Relaxed structures: Pm-3m HfRu(110) on F-43m ZnS(110)

4 cells of HfRu(110) on 3 of ZnS(110), with [001] along [1-1-2]; the film is strained by +2.1% and +2.1% in the plane and −1.6% along its normal. The learned potential PET-MAD placed the film on the substrate, for up to three pairs of terminations. DFT then relaxed up to 6 Å on each side of the interface, with the rest of the substrate held and the rest of the film rigid, and the same atoms of each slab alone.

The interface (24 Hf, 24 Ru, 30 S and 30 Zn atoms), relaxed in r2SCAN+rVV10:
108
Lattice="3.7975 5.3705 0 -7.595 5.3705 0 0 0 44.8" pbc="T T F"
S -3.799 4.121 7.077
S -0.002 4.121 7.077
S -3.799 9.491 7.077
Zn -1.902 3.067 7.643
Zn 1.896 3.067 7.643
Zn -1.902 8.438 7.643
Zn -3.796 5.366 9.018
Zn 0.002 5.366 9.018
Zn -3.796 10.737 9.018
S -1.898 1.343 9.119
S -5.695 6.714 9.119
S -1.898 6.714 9.119
Zn -1.898 2.696 11.025
Zn 1.9 2.696 11.025
S -3.796 4.047 10.976
S 0.001 4.047 10.976
Zn -1.898 8.066 11.025
S -3.796 9.418 10.976
Zn 0 0 12.896
S -1.899 1.343 12.896
Zn -3.798 5.37 12.896
Zn 0 5.37 12.896
S -5.696 6.713 12.896
S -1.899 6.713 12.896
Zn -1.899 2.685 14.795
Zn 1.899 2.685 14.795
S -3.797 4.028 14.795
S 0 4.028 14.795
Zn -1.899 8.056 14.795
S -3.798 9.398 14.795
Zn 0 0 16.694
S -1.899 1.343 16.694
Zn -3.798 5.37 16.694
Zn 0 5.37 16.694
S -5.696 6.713 16.694
S -1.899 6.713 16.694
Zn -1.899 2.685 18.592
Zn 1.899 2.685 18.592
S -3.797 4.028 18.592
S 0 4.028 18.592
Zn -1.899 8.056 18.592
S -3.798 9.398 18.592
Zn -0.056 0.053 20.44
Zn -3.774 5.433 20.427
Zn 0.027 5.348 20.518
S -5.726 6.681 20.472
S -1.847 6.714 20.495
S -1.924 1.385 20.56
S -3.856 9.249 22.157
S -3.737 4.128 22.308
Zn -1.821 8.136 22.317
S 0.007 4.014 22.434
Zn -5.777 7.927 22.423
Zn -1.907 2.662 22.543
Zn -3.849 5.238 24.301
Zn -3.759 9.418 24.372
S -5.854 6.772 24.492
S -1.738 7.536 24.588
Zn 0.015 4.581 24.661
S -1.886 1.86 24.754
Hf -3.756 3.123 26.323
Hf -0.027 0.605 26.351
Hf 1.935 3.203 26.464
Hf -1.925 5.835 26.487
Ru -4.669 5.856 26.541
Ru -2.906 8.596 26.528
Ru -0.993 3.213 26.569
Ru 1.033 5.859 26.57
Hf -5.69 4.537 28.635
Ru 0.961 1.852 28.676
Ru -2.857 4.53 28.704
Ru 2.87 4.545 28.7
Hf -3.791 7.224 28.703
Ru -0.945 7.231 28.671
Hf -1.894 1.86 28.765
Hf 0.015 4.543 28.756
Hf 0.028 0.498 30.948
Hf -3.813 3.214 30.95
Ru -4.743 5.884 30.949
Ru -2.837 8.566 30.949
Ru -0.942 3.198 30.958
Hf 1.921 3.19 30.96
Hf -1.905 5.891 30.959
Ru 0.956 5.886 30.958
Hf -1.892 1.856 33.182
Ru 0.956 1.856 33.182
Hf -5.689 4.541 33.182
Ru -2.841 4.541 33.182
Hf 0.007 4.541 33.182
Ru 2.855 4.541 33.182
Hf -3.791 7.226 33.182
Ru -0.943 7.226 33.182
Ru -0.941 3.197 35.439
Ru -4.738 5.883 35.439
Ru 0.958 5.882 35.439
Ru -2.84 8.568 35.439
Hf 0.011 0.516 35.478
Hf -3.787 3.201 35.478
Hf 1.91 3.201 35.478
Hf -1.888 5.886 35.478
Ru 0.965 1.852 37.515
Ru -2.832 4.537 37.515
Ru 2.864 4.537 37.515
Ru -0.933 7.222 37.515
Hf -1.888 1.861 37.703
Hf -5.686 4.547 37.703
Hf 0.011 4.547 37.703
Hf -3.787 7.232 37.703

The strained slab of Pm-3m HfRu(110) alone (24 Hf and 24 Ru atoms), relaxed in r2SCAN+rVV10:
48
Lattice="3.7975 5.3705 0 -7.595 5.3705 0 0 0 25.6" pbc="T T F"
Hf 0.007 0.517 7.219
Hf -3.791 3.202 7.219
Hf 1.906 3.203 7.219
Hf -1.892 5.889 7.219
Ru -0.944 3.204 7.366
Ru -4.742 5.89 7.367
Ru 0.956 5.888 7.367
Ru -2.841 8.573 7.366
Hf -1.892 1.86 9.429
Hf -5.689 4.546 9.429
Hf 0.007 4.546 9.429
Hf -3.791 7.231 9.429
Ru 0.956 1.86 9.459
Ru -2.841 4.546 9.459
Ru 2.855 4.546 9.458
Ru -0.942 7.231 9.458
Hf 0.007 0.518 11.69
Hf -3.791 3.203 11.69
Ru -0.943 3.203 11.701
Hf 1.905 3.203 11.69
Ru -4.74 5.888 11.701
Hf -1.892 5.889 11.69
Ru 0.956 5.888 11.701
Ru -2.841 8.574 11.701
Hf -1.892 1.861 13.918
Ru 0.956 1.861 13.918
Hf -5.69 4.546 13.918
Ru -2.842 4.546 13.918
Hf 0.007 4.546 13.918
Ru 2.855 4.546 13.918
Hf -3.791 7.231 13.918
Ru -0.943 7.231 13.918
Hf 0.011 0.52 16.213
Hf -3.787 3.206 16.213
Ru -0.941 3.202 16.175
Hf 1.909 3.206 16.213
Ru -4.739 5.887 16.175
Hf -1.888 5.891 16.213
Ru 0.958 5.887 16.175
Ru -2.84 8.572 16.175
Ru 0.965 1.857 18.25
Ru -2.832 4.542 18.25
Ru 2.864 4.542 18.25
Ru -0.934 7.227 18.25
Hf -1.888 1.866 18.438
Hf -5.686 4.551 18.438
Hf 0.01 4.551 18.438
Hf -3.787 7.237 18.438
